Relaxed structures: Pnma YAlO3(100) on Pnma Ca2Si(011)

2 cells of YAlO3(100) on 1 of Ca2Si(011), with [010] along [100]; the film is strained by +3.1% and −1.3% in the plane and −0.6% along its normal. The learned potential PET-MAD placed the film on the substrate, for up to three pairs of terminations. DFT then relaxed up to 6 Å on each side of the interface, with the rest of the substrate held and the rest of the film rigid, and the same atoms of each slab alone.

The strained slab of Pnma YAlO3(100) alone (28 Al, 84 O and 28 Y atoms), relaxed in r2SCAN+rVV10:
140
Lattice="7.5898 0 0 0 10.2027 0 0 0 30.72" pbc="T T F"
O 0.034 2.208 6.534
O 3.61 2.208 6.534
O 0.034 7.31 6.534
O 3.609 7.31 6.534
Y 5.617 1.415 7.178
Y 5.617 6.52 7.181
O 1.822 4.22 7.299
O 1.822 9.323 7.299
O 5.617 3.6 7.481
Al 0.027 3.704 7.547
Al 3.616 3.704 7.547
O 5.617 8.705 7.479
Al 0.029 8.806 7.547
Al 3.615 8.806 7.547
Y 1.821 1.333 7.569
Y 1.822 6.432 7.568
O 4.023 0.207 8.452
O 7.211 0.207 8.452
O 4.023 5.308 8.451
O 7.21 5.308 8.451
O 0.245 2.791 9.085
O 3.398 2.792 9.085
O 0.244 7.893 9.085
O 3.399 7.893 9.085
Y 5.617 3.934 9.778
Y 5.617 9.037 9.778
O 1.822 0.841 9.945
O 1.822 5.943 9.944
Al 3.693 1.253 10.062
Al 7.54 1.253 10.063
O 5.617 1.668 10.116
Al 3.694 6.355 10.062
Al 7.54 6.355 10.063
O 5.617 6.77 10.114
Y 1.822 3.746 10.385
Y 1.821 8.847 10.385
O 4.057 4.867 11.157
O 7.176 4.867 11.157
O 4.057 9.968 11.158
O 7.176 9.968 11.157
O 0.256 2.3 11.645
O 3.39 2.3 11.645
O 0.256 7.402 11.645
O 3.39 7.402 11.645
Y 5.615 1.186 12.445
Y 5.615 6.287 12.445
O 1.822 4.241 12.607
O 1.822 9.342 12.607
Al 3.72 3.817 12.717
Al 7.514 3.817 12.717
Al 3.72 8.918 12.717
Al 7.514 8.918 12.717
O 5.617 3.393 12.825
O 5.617 8.494 12.825
Y 1.824 1.345 12.985
Y 1.824 6.447 12.985
O 4.061 0.217 13.809
O 7.175 0.215 13.808
O 4.061 5.318 13.809
O 7.175 5.317 13.808
O 0.266 2.766 14.261
O 3.378 2.765 14.261
O 0.266 7.868 14.261
O 3.378 7.867 14.261
Y 5.619 3.899 15.086
Y 5.619 9 15.086
O 1.822 0.843 15.246
O 1.822 5.945 15.246
Al 3.72 1.266 15.354
Al 7.514 1.267 15.355
Al 3.72 6.368 15.354
Al 7.514 6.369 15.355
O 5.618 1.692 15.463
O 5.618 6.793 15.463
Y 1.82 3.736 15.625
Y 1.82 8.837 15.625
O 4.062 4.87 16.45
O 7.174 4.867 16.448
O 4.062 9.971 16.45
O 7.174 9.969 16.448
O 0.266 2.318 16.901
O 3.378 2.316 16.901
O 0.266 7.419 16.901
O 3.378 7.417 16.901
Y 5.615 1.186 17.723
Y 5.615 6.287 17.723
O 1.822 4.241 17.885
O 1.822 9.342 17.885
Al 3.72 3.817 17.995
Al 7.514 3.817 17.994
Al 3.72 8.918 17.995
Al 7.514 8.918 17.994
O 5.617 3.393 18.103
O 5.617 8.494 18.103
Y 1.824 1.345 18.263
Y 1.824 6.447 18.263
O 4.061 0.217 19.087
O 7.175 0.215 19.085
O 4.061 5.318 19.087
O 7.175 5.317 19.085
O 0.268 2.756 19.543
O 3.376 2.756 19.543
O 0.268 7.857 19.543
O 3.376 7.857 19.543
Y 5.618 3.889 20.341
Y 5.618 8.99 20.341
O 1.823 0.853 20.578
O 1.823 5.954 20.578
Al 3.745 1.274 20.657
Al 7.491 1.274 20.656
Al 3.745 6.376 20.657
Al 7.491 6.376 20.656
O 5.618 1.693 20.768
O 5.618 6.794 20.768
Y 1.822 3.686 20.936
Y 1.822 8.788 20.936
O 4.047 4.84 21.64
O 7.187 4.842 21.641
O 4.047 9.941 21.64
O 7.187 9.943 21.641
O 0.234 2.322 22.258
O 3.409 2.321 22.258
O 0.234 7.423 22.258
O 3.409 7.423 22.258
Y 5.619 1.188 23.141
Y 5.619 6.29 23.141
Al 3.823 3.922 23.177
Al 7.415 3.923 23.177
O 1.823 4.035 23.236
Al 3.823 9.023 23.177
Al 7.415 9.024 23.177
O 1.823 9.136 23.236
O 5.619 3.402 23.42
O 5.619 8.504 23.42
Y 1.823 1.113 23.549
Y 1.823 6.214 23.549
O 3.83 0.324 24.195
O 7.405 0.324 24.199
O 3.83 5.425 24.195
O 7.405 5.425 24.199
